Relaxed point defects in GeTe2Sr4 (I-42d)

Each is one defect in a periodic cell, named by the atoms that it adds and removes. Nearby atoms may have rearranged, and its site needn't be the most stable one. Unless it was free, the lattice is the bulk crystal's, which may come from another functional.

One Te vacancy (Ge10Sr40Te19), relaxed in r2SCAN+rVV10:
69
Lattice="-9.7377 9.7377 0 9.7377 0 -10.0097 -34.0821 4.8689 5.0049" pbc="T T T"
Te 5.946 2.448 -8.757
Sr 3.045 4.244 -7.937
Sr -3.024 5.502 -7.944
Ge 0.007 4.868 -7.502
Sr -0.627 1.838 -7.074
Sr -9.079 7.881 -7.1
Te 2.442 1.073 -6.273
Te -12.135 8.666 -6.268
Te -17.035 10.802 -6.255
Sr -15.189 7.914 -5.457
Sr -4.225 1.838 -5.449
Sr -5.509 7.894 -5.44
Sr -23.723 11.583 -5.439
Ge -14.617 4.884 -4.983
Ge -4.867 4.865 -5.006
Sr -21.364 5.524 -4.573
Sr -11.552 5.492 -4.58
Sr -1.839 5.508 -4.563
Sr -7.883 4.19 -4.537
Sr -17.695 4.446 -4.505
Te -10.817 2.413 -3.761
Te -1.084 2.429 -3.761
Te -8.644 7.294 -3.761
Te -30.294 12.199 -3.743
Sr 1.832 0.642 -2.951
Sr -17.695 10.159 -3.004
Sr -27.377 10.42 -2.964
Sr -21.363 9.087 -2.946
Sr -11.568 9.094 -2.933
Ge -24.363 9.741 -2.497
Ge -14.62 9.724 -2.521
Sr -13.969 3.028 -2.062
Sr -4.244 3.03 -2.075
Sr -24.999 6.708 -2.064
Sr -15.189 6.692 -2.055
Sr -33.452 12.772 -2.056
Sr -5.502 6.718 -2.041
Te -17.038 3.81 -1.252
Te -21.919 5.95 -1.258
Te -12.14 5.934 -1.252
Te -7.296 3.798 -1.236
Te -36.523 13.534 -1.228
Sr -10.36 3.021 -0.46
Sr -18.827 6.701 -0.496
Sr -28.578 6.721 -0.415
Sr -9.087 6.707 -0.43
Sr -29.851 12.779 -0.428
Ge -19.473 9.71 -0.063
Ge -29.22 9.747 0.011
Ge -9.759 9.738 -0.005
Sr -32.254 9.107 0.435
Sr -22.508 9.094 0.432
Sr -26.185 10.368 0.431
Sr -16.446 10.386 0.389
Sr -12.778 9.106 0.452
Te -13.521 2.43 1.248
Te -25.419 7.298 1.252
Te -15.674 7.308 1.252
Te -33.012 12.176 1.258
Sr -26.189 4.23 2.113
Sr -16.444 4.236 2.071
Sr -22.507 5.507 2.056
Ge -19.479 4.857 2.495
Ge -29.22 4.899 2.561
Sr -29.853 11.566 2.936
Sr -28.57 7.91 2.99
Te -36.521 10.822 3.746
Te -31.664 8.661 3.751
Sr -34.74 7.907 4.563
